Relaxed point defects in WN4Si2 (P63/mmc)

Each is one defect in a periodic cell, named by the atoms that it adds and removes. Nearby atoms may have rearranged, and its site needn't be the most stable one. Unless it was free, the lattice is the bulk crystal's, which may come from another functional.

One W vacancy (N72Si36W17, charge -3, atomic moments summing to 0.8 μB), loosely relaxed in r2SCAN+rVV10:
125
Lattice="8.6773 0 0 4.3386 7.5148 0 0 0 20.1421" pbc="T T T"
N 4.331 0.828 1.547
N 2.886 3.339 1.503
N 5.774 3.337 1.501
N 4.329 5.831 1.495
N 10.114 5.846 1.547
N 1.434 0.834 1.553
N 7.23 0.834 1.557
N 8.67 3.334 1.558
N 7.224 5.844 1.55
Si 4.332 2.513 2.046
Si 5.77 5.002 2.049
Si 2.878 0.005 2.077
Si 5.789 0.005 2.076
Si 7.222 2.507 2.114
Si 10.122 2.506 2.115
Si 2.894 5.003 2.051
Si 8.672 5.002 2.073
Si 4.336 7.501 2.106
N 2.869 0.022 3.793
N 5.806 0.019 3.791
N 1.52 2.548 3.789
N 4.334 2.521 3.767
N 7.153 2.556 3.793
N 2.894 5.008 3.776
N 5.779 5.004 3.772
N 8.682 5.007 3.787
N 4.349 7.403 3.781
W 2.876 1.723 5.034
W 5.801 1.731 5.033
W 4.34 4.178 5.034
W 7.23 4.162 5.034
W 10.128 4.156 5.034
W 5.753 6.671 5.034
W 8.682 6.698 5.033
W 11.614 6.685 5.034
N 2.87 0.022 6.274
N 5.806 0.019 6.276
N 1.52 2.548 6.277
N 4.334 2.521 6.299
N 7.153 2.556 6.274
N 2.894 5.008 6.291
N 5.779 5.004 6.295
N 8.682 5.007 6.279
N 4.349 7.403 6.286
Si 2.878 0.005 7.99
Si 5.789 0.005 7.99
Si 4.332 2.513 8.021
Si 7.222 2.507 7.952
Si 10.122 2.506 7.951
Si 2.894 5.004 8.016
Si 5.77 5.002 8.017
Si 8.672 5.002 7.993
Si 4.336 7.501 7.96
N 1.434 0.834 8.513
N 4.331 0.828 8.519
N 7.231 0.834 8.509
N 8.67 3.334 8.509
N 7.224 5.844 8.517
N 10.114 5.845 8.519
N 2.886 3.339 8.563
N 5.774 3.337 8.565
N 4.33 5.831 8.572
N 2.898 1.673 11.639
N 5.79 1.673 11.639
N 8.683 1.673 11.639
N 4.344 4.178 11.642
N 7.237 4.179 11.639
N 10.129 4.179 11.639
N 5.791 6.683 11.639
N 8.683 6.683 11.639
N 11.574 6.683 11.64
Si 0.004 0.002 12.113
Si 2.896 0.002 12.116
Si 5.788 0.001 12.116
Si 1.449 2.507 12.113
Si 4.342 2.507 12.115
Si 7.235 2.507 12.113
Si 2.896 5.011 12.115
Si 5.788 5.011 12.115
Si 8.681 5.011 12.116
N 1.445 2.502 13.851
N 4.338 2.502 13.852
N 7.23 2.503 13.851
N 2.891 5.008 13.852
N 5.785 5.008 13.852
N 8.677 5.008 13.852
N 4.338 7.513 13.851
N 7.23 7.512 13.852
N 10.122 7.512 13.852
W 1.444 0.833 15.106
W 4.337 0.834 15.105
W 7.23 0.833 15.105
W 2.891 3.338 15.105
W 5.783 3.338 15.104
W 8.675 3.338 15.106
W 4.337 5.843 15.104
W 7.229 5.843 15.106
W 10.122 5.843 15.106
N 1.446 2.503 16.359
N 4.338 2.503 16.358
N 7.229 2.502 16.359
N 2.891 5.008 16.358
N 5.784 5.007 16.358
N 8.677 5.008 16.358
N 4.338 7.513 16.36
N 7.23 7.513 16.358
N 10.123 7.513 16.358
Si 0.004 0.002 18.097
Si 2.896 0.002 18.095
Si 5.788 0.002 18.095
Si 1.45 2.507 18.097
Si 4.342 2.507 18.096
Si 7.235 2.507 18.097
Si 2.896 5.011 18.096
Si 5.788 5.011 18.096
Si 8.681 5.011 18.095
N 2.898 1.673 18.571
N 5.79 1.673 18.571
N 8.683 1.673 18.572
N 4.345 4.178 18.568
N 7.237 4.179 18.572
N 10.129 4.179 18.572
N 5.791 6.683 18.572
N 8.683 6.683 18.572
N 11.575 6.683 18.571

One interstitial Si atom (N72Si37W18, charge +2), loosely relaxed in r2SCAN+rVV10:
127
Lattice="8.6773 0 0 4.3386 7.5148 0 0 0 20.1421" pbc="T T T"
Si 0.382 0.009 -0.001
N 1.416 0.787 1.708
N 4.328 0.819 1.705
N 2.885 3.321 1.696
N 5.779 3.326 1.708
N 8.67 3.317 1.687
N 7.219 5.83 1.69
N 10.12 5.831 1.688
N 4.346 5.854 1.749
N 7.238 0.814 1.763
Si 4.335 2.491 2.212
Si 7.225 2.509 2.228
Si 10.117 2.521 2.219
Si 5.803 4.981 2.239
Si 8.677 4.994 2.19
Si 11.547 4.985 2.213
Si 7.26 7.479 2.239
Si 10.103 7.492 2.22
Si 12.965 7.493 2.398
N 1.442 2.476 3.932
N 4.338 2.497 3.937
N 7.236 2.495 3.947
N 2.899 5.008 3.934
N 8.675 5.001 3.921
N 7.216 7.506 3.945
N 10.128 7.504 3.942
N 5.786 5.009 3.951
N 4.349 7.509 4.035
W 2.897 1.664 5.196
W 5.785 1.663 5.195
W 8.679 1.676 5.224
W 4.34 4.168 5.195
W 7.236 4.168 5.194
W 10.124 4.167 5.183
W 5.795 6.667 5.228
W 8.679 6.671 5.19
W 11.564 6.668 5.219
N 1.452 2.505 6.441
N 4.339 2.498 6.438
N 7.226 2.503 6.446
N 2.886 4.994 6.44
N 5.789 4.993 6.447
N 8.682 5.002 6.432
N 7.241 7.508 6.445
N 10.116 7.505 6.442
N 4.337 7.508 6.464
Si 1.444 2.495 8.18
Si 4.335 2.494 8.178
Si 7.226 2.495 8.184
Si 2.888 4.997 8.18
Si 5.781 4.997 8.185
Si 8.675 4.999 8.172
Si 4.334 7.504 8.195
Si 7.23 7.505 8.183
Si 10.118 7.505 8.182
N 1.443 0.824 8.661
N 4.333 0.824 8.659
N 7.222 0.823 8.663
N 2.888 3.327 8.657
N 5.778 3.326 8.661
N 8.672 3.328 8.652
N 4.332 5.829 8.661
N 7.227 5.831 8.652
N 10.117 5.832 8.652
N 2.9 1.684 11.483
N 5.79 1.684 11.484
N 8.682 1.686 11.475
N 4.345 4.187 11.484
N 7.238 4.188 11.479
N 10.128 4.189 11.475
N 5.793 6.691 11.475
N 8.684 6.691 11.477
N 11.572 6.691 11.473
Si 8.68 0.011 11.941
Si 2.898 0.01 11.953
Si 5.787 0.01 11.954
Si 4.344 2.517 11.964
Si 7.234 2.518 11.957
Si 10.127 2.519 11.951
Si 5.79 5.02 11.956
Si 8.681 5.021 11.958
Si 11.572 5.02 11.953
N 2.901 0.008 13.691
N 5.777 0.01 13.693
N 8.674 0.007 13.673
N 4.343 2.513 13.704
N 7.224 2.521 13.696
N 10.127 2.522 13.689
N 5.79 5.01 13.695
N 8.676 5.017 13.698
N 11.564 5.012 13.691
W 1.451 0.848 14.908
W 4.337 0.844 14.946
W 7.22 0.848 14.917
W 2.895 3.347 14.941
W 8.675 3.346 14.941
W 4.336 5.84 14.913
W 7.232 5.852 14.94
W 10.119 5.852 14.941
W 5.781 3.349 14.953
N 0.008 0.007 16.101
N 2.877 0.009 16.19
N 5.788 0.012 16.194
N 1.446 2.506 16.184
N 4.336 2.514 16.215
N 7.238 2.507 16.203
N 5.781 5.039 16.205
N 8.676 5.018 16.199
N 11.574 5.02 16.188
Si 8.636 0.021 17.74
Si 2.929 0.035 17.896
Si 5.773 0.023 17.916
Si 1.473 2.534 17.896
Si 4.347 2.521 17.946
Si 7.216 2.53 17.925
Si 2.895 5.006 17.907
Si 5.788 4.995 17.919
Si 8.682 5.024 17.924
N 2.894 1.684 18.445
N 5.794 1.683 18.448
N 8.697 1.661 18.389
N 4.343 4.198 18.448
N 7.237 4.194 18.443
N 10.13 4.189 18.427
N 5.767 6.728 18.426
N 8.68 6.697 18.431
N 11.589 6.701 18.372

One interstitial Si atom (N72Si37W18, charge +1, atomic moments summing to 0.4 μB), relaxed in r2SCAN+rVV10:
127
Lattice="8.6773 0 0 4.3386 7.5148 0 0 0 20.1421" pbc="T T T"
Si 0.758 1.213 0.014
N 4.289 0.671 1.73
N 2.855 3.181 1.746
N 5.741 3.177 1.731
N 4.294 5.683 1.735
N 7.187 5.682 1.725
N 10.078 5.68 1.719
N 7.186 0.675 1.766
N 8.628 3.158 1.757
N 1.413 0.65 1.864
Si 4.301 2.344 2.232
Si 5.742 4.847 2.228
Si 2.849 4.853 2.226
Si 8.635 4.853 2.222
Si 10.072 7.348 2.228
Si 7.17 2.345 2.263
Si 1.429 2.385 2.298
Si 4.263 7.317 2.297
Si 7.229 7.327 2.279
N 1.404 2.357 3.993
N 4.296 2.351 3.96
N 7.188 2.354 3.976
N 2.847 4.863 3.957
N 5.744 4.863 3.957
N 8.634 4.856 3.953
N 4.29 7.362 3.995
N 7.195 7.359 3.984
N 10.078 7.362 3.958
W 2.856 1.523 5.223
W 5.741 1.521 5.214
W 8.633 1.523 5.229
W 4.297 4.029 5.207
W 7.189 4.028 5.212
W 10.082 4.032 5.218
W 5.743 6.528 5.223
W 8.64 6.528 5.217
W 11.522 6.529 5.22
N 1.404 2.361 6.464
N 4.297 2.361 6.457
N 7.183 2.36 6.461
N 2.85 4.861 6.457
N 5.74 4.86 6.457
N 8.633 4.862 6.457
N 4.292 7.365 6.465
N 7.191 7.365 6.462
N 10.078 7.368 6.459
Si 1.395 2.363 8.194
Si 4.287 2.363 8.19
Si 7.179 2.363 8.192
Si 2.841 4.867 8.189
Si 5.733 4.867 8.189
Si 8.626 4.867 8.189
Si 4.287 7.372 8.195
Si 7.18 7.372 8.193
Si 10.072 7.373 8.19
N 1.393 0.692 8.673
N 4.285 0.693 8.67
N 7.176 0.693 8.672
N 2.84 3.197 8.671
N 5.731 3.197 8.671
N 8.623 3.197 8.671
N 4.285 5.701 8.671
N 7.177 5.701 8.669
N 10.07 5.702 8.668
N 2.94 1.793 11.464
N 5.831 1.793 11.465
N 8.723 1.794 11.463
N 4.385 4.299 11.468
N 7.278 4.3 11.466
N 10.17 4.3 11.465
N 5.832 6.803 11.464
N 8.724 6.803 11.465
N 11.615 6.803 11.464
Si 2.938 0.123 11.944
Si 5.829 0.123 11.946
Si 8.721 0.123 11.942
Si 4.383 2.628 11.945
Si 7.275 2.628 11.943
Si 10.168 2.629 11.941
Si 5.83 5.134 11.947
Si 8.722 5.134 11.947
Si 11.614 5.133 11.947
N 2.933 0.126 13.675
N 5.82 0.126 13.679
N 8.712 0.126 13.672
N 4.377 2.634 13.677
N 7.264 2.636 13.674
N 10.163 2.636 13.671
N 5.822 5.139 13.678
N 8.715 5.14 13.679
N 11.605 5.139 13.679
W 1.482 0.963 14.907
W 4.377 0.966 14.922
W 7.261 0.965 14.913
W 2.933 3.472 14.916
W 5.816 3.472 14.918
W 8.71 3.471 14.914
W 4.373 5.97 14.918
W 7.266 5.971 14.923
W 10.158 5.973 14.929
N 8.713 0.127 16.142
N 10.166 2.64 16.141
N 2.928 0.132 16.157
N 5.821 0.135 16.177
N 4.377 2.64 16.177
N 7.258 2.643 16.153
N 5.82 5.145 16.183
N 8.712 5.138 16.179
N 11.608 5.139 16.179
Si 8.688 0.11 17.838
Si 10.186 2.68 17.84
Si 2.95 0.141 17.868
Si 5.817 0.143 17.904
Si 4.385 2.654 17.907
Si 7.231 2.672 17.861
Si 5.821 5.147 17.913
Si 11.607 5.148 17.909
Si 8.714 5.153 17.908
N 8.703 1.833 18.27
N 2.931 1.811 18.367
N 5.827 1.816 18.406
N 4.378 4.321 18.416
N 7.268 4.319 18.411
N 10.162 4.316 18.401
N 5.828 6.845 18.378
N 8.715 6.824 18.404
N 11.603 6.821 18.391
